Relaxed structures: Pmc21 ScAlN2(010) [wurtzite (10-10)] on Fm-3m SrF2(110)

3 cells of ScAlN2(010) on 2 of SrF2(110), with [10-1] along [001]; the film is strained by +0.4% and −4.5% in the plane and +2.3% along its normal. The learned potential PET-MAD placed the film on the substrate, for up to three pairs of terminations. DFT then relaxed up to 6 Å on each side of the interface, with the rest of the substrate held and the rest of the film rigid, and the same atoms of each slab alone.

The interface (24 Al, 36 F, 48 N, 24 Sc and 18 Sr atoms), relaxed in r2SCAN+rVV10:
150
Lattice="0 5.7739 0 -8.1655 0 0 0 0 53.76" pbc="T T F"
F -6.123 1.354 6.536
F -2.04 1.354 6.536
F -6.123 4.419 6.529
F -2.04 4.419 6.529
Sr -4.083 0 6.664
Sr 0 0 6.664
Sr -6.125 2.887 8.488
Sr -2.042 2.887 8.488
F -8.165 1.447 8.576
F -4.082 1.447 8.576
F -4.082 4.326 8.574
F 0.001 4.326 8.574
Sr -4.083 0 10.613
Sr -0.001 0 10.613
F -6.124 1.446 10.579
F -2.041 1.446 10.579
F -6.123 4.326 10.577
F -2.041 4.326 10.577
F -4.083 1.444 12.634
F 0 1.444 12.634
Sr -6.124 2.887 12.634
Sr -2.041 2.887 12.634
F -4.083 4.33 12.634
F 0 4.33 12.634
Sr -4.083 0 14.675
Sr 0 0 14.675
F -6.124 1.444 14.675
F -2.041 1.444 14.675
F -6.124 4.33 14.675
F -2.041 4.33 14.675
F -4.083 1.444 16.717
F 0 1.444 16.717
Sr -6.124 2.887 16.717
Sr -2.041 2.887 16.717
F -4.083 4.33 16.717
F 0 4.33 16.717
F -2.065 1.367 18.698
F -2.017 4.318 18.719
Sr -4.104 5.756 18.726
F -6.087 1.451 18.784
F -6.147 4.316 18.782
Sr -8.145 5.769 18.871
Sr -2.105 2.796 20.607
F -4.037 4.297 20.632
F -8.141 1.586 20.812
Sr -6.036 2.91 20.808
F -4.08 1.327 20.915
F -0.071 4.233 20.888
F -2.737 3.36 22.838
Sr -3.672 5.56 22.94
F -5.518 3.822 23.047
Sr -0.289 3.361 23.312
F -1.671 1.211 23.522
F -7.397 5.452 23.674
N -4.388 0.617 25.194
Sc -3.105 2.397 25.176
Sc -5.969 4.323 25.194
Sc -0.443 0.427 25.25
N -7.21 2.573 25.316
N -1.671 4.424 25.297
Al -5.939 1.358 26.179
Al -3.233 5.173 26.217
Al -0.538 3.231 26.341
N -4.347 3.607 26.268
N -1.655 1.691 26.385
N -7.035 5.567 26.393
N -5.682 1.712 28.012
N -2.997 5.518 28.037
Al -4.594 3.257 28.117
N -0.247 3.636 28.105
Al -1.903 1.296 28.178
Al -7.317 5.18 28.179
N -0.354 0.61 29.122
N -3.077 2.521 29.11
N -5.779 4.451 29.113
Sc -4.545 0.461 29.154
Sc -7.236 2.374 29.166
Sc -1.829 4.293 29.183
Sc -0.447 0.448 31.264
N -4.427 0.595 31.318
Sc -3.169 2.373 31.264
N -7.149 2.52 31.318
Sc -5.891 4.297 31.264
N -1.705 4.444 31.318
Al -5.959 1.31 32.276
Al -0.516 3.235 32.276
Al -3.237 5.16 32.276
N -1.609 1.69 32.393
N -4.331 3.615 32.393
N -7.053 5.539 32.393
N -5.692 1.689 34.079
N -0.248 3.614 34.079
N -2.97 5.538 34.079
Al -1.876 1.31 34.197
Al -4.597 3.235 34.197
Al -7.319 5.159 34.197
Sc -4.529 0.448 35.209
N -0.344 0.595 35.156
Sc -7.251 2.372 35.209
N -3.066 2.519 35.156
Sc -1.807 4.297 35.209
N -5.787 4.444 35.156
Sc -0.447 0.448 37.313
Sc -3.169 2.373 37.313
Sc -5.891 4.297 37.313
N -4.427 0.595 37.367
N -7.149 2.52 37.367
N -1.705 4.444 37.367
Al -5.959 1.31 38.326
Al -0.516 3.235 38.326
Al -3.237 5.16 38.326
N -1.609 1.69 38.442
N -4.331 3.615 38.442
N -7.053 5.539 38.442
N -5.692 1.689 40.128
N -0.248 3.614 40.128
N -2.97 5.538 40.128
Al -1.876 1.31 40.246
Al -4.597 3.235 40.246
Al -7.319 5.159 40.246
N -0.344 0.595 41.205
N -3.066 2.519 41.205
N -5.787 4.444 41.205
Sc -4.529 0.448 41.258
Sc -7.251 2.372 41.258
Sc -1.807 4.297 41.258
Sc -0.448 0.454 43.355
N -4.434 0.591 43.405
Sc -3.17 2.379 43.355
N -7.156 2.516 43.405
Sc -5.891 4.303 43.355
N -1.713 4.441 43.405
Al -5.965 1.313 44.347
Al -0.522 3.238 44.347
Al -3.244 5.163 44.347
N -1.616 1.691 44.468
N -4.338 3.615 44.468
N -7.059 5.54 44.468
N -5.693 1.695 46.16
N -0.249 3.619 46.16
N -2.971 5.544 46.16
Al -1.851 1.355 46.311
Al -4.572 3.279 46.311
Al -7.294 5.204 46.311
Sc -4.535 0.446 47.226
N -0.315 0.637 47.205
Sc -7.256 2.37 47.226
N -3.037 2.562 47.205
Sc -1.813 4.295 47.226
N -5.759 4.487 47.205

The strained slab of Pmc21 ScAlN2(010) [wurtzite (10-10)] alone (24 Al, 48 N and 24 Sc atoms), relaxed in r2SCAN+rVV10:
96
Lattice="0 5.7739 0 -8.1655 0 0 0 0 35.84" pbc="T T F"
Sc -0.451 0.414 6.958
N -4.381 0.63 6.989
Sc -3.172 2.34 6.958
N -7.103 2.555 6.989
Sc -5.895 4.264 6.958
N -1.659 4.479 6.989
Al -5.927 1.331 7.869
Al -0.483 3.256 7.869
Al -3.205 5.181 7.869
N -1.598 1.678 8.019
N -4.321 3.603 8.019
N -7.042 5.528 8.019
N -5.683 1.677 9.707
N -0.239 3.601 9.707
N -2.961 5.526 9.707
Al -1.871 1.294 9.836
Al -4.592 3.219 9.836
Al -7.314 5.143 9.836
Sc -4.523 0.43 10.82
N -0.334 0.581 10.773
Sc -7.245 2.355 10.82
N -3.056 2.505 10.773
Sc -1.801 4.279 10.82
N -5.777 4.43 10.773
Sc -0.437 0.43 12.924
Sc -3.159 2.355 12.924
Sc -5.88 4.279 12.924
N -4.417 0.577 12.977
N -7.139 2.502 12.977
N -1.695 4.426 12.977
Al -5.949 1.293 13.936
Al -0.505 3.217 13.936
Al -3.227 5.142 13.936
N -1.599 1.672 14.052
N -4.321 3.597 14.052
N -7.043 5.522 14.052
N -5.682 1.671 15.739
N -0.238 3.596 15.739
N -2.96 5.521 15.739
Al -1.865 1.292 15.856
Al -4.587 3.217 15.856
Al -7.309 5.141 15.856
N -0.334 0.577 16.815
N -3.055 2.501 16.815
N -5.777 4.426 16.815
Sc -4.519 0.43 16.868
Sc -7.241 2.355 16.868
Sc -1.797 4.279 16.868
Sc -0.437 0.43 18.973
N -4.417 0.577 19.027
Sc -3.159 2.355 18.973
N -7.139 2.502 19.027
Sc -5.88 4.279 18.973
N -1.695 4.426 19.027
Al -5.949 1.293 19.985
Al -0.505 3.217 19.985
Al -3.227 5.142 19.985
N -1.599 1.672 20.101
N -4.321 3.597 20.101
N -7.043 5.522 20.101
N -5.682 1.671 21.788
N -0.238 3.596 21.788
N -2.96 5.521 21.788
Al -1.865 1.292 21.905
Al -4.587 3.217 21.905
Al -7.309 5.141 21.905
Sc -4.519 0.43 22.918
N -0.334 0.577 22.864
Sc -7.241 2.355 22.918
N -3.055 2.501 22.864
Sc -1.797 4.279 22.918
N -5.777 4.426 22.864
Sc -0.438 0.437 25.015
Sc -3.159 2.361 25.015
Sc -5.881 4.286 25.015
N -4.424 0.573 25.065
N -7.146 2.498 25.065
N -1.702 4.423 25.065
Al -5.955 1.296 26.006
Al -0.511 3.22 26.006
Al -3.233 5.145 26.006
N -1.606 1.673 26.127
N -4.327 3.597 26.127
N -7.049 5.522 26.127
N -5.683 1.677 27.82
N -0.239 3.602 27.82
N -2.961 5.526 27.82
Al -1.841 1.337 27.97
Al -4.562 3.262 27.97
Al -7.284 5.186 27.97
Sc -4.524 0.428 28.885
N -0.305 0.62 28.864
Sc -7.246 2.353 28.885
N -3.027 2.544 28.864
Sc -1.802 4.277 28.885
N -5.749 4.469 28.864
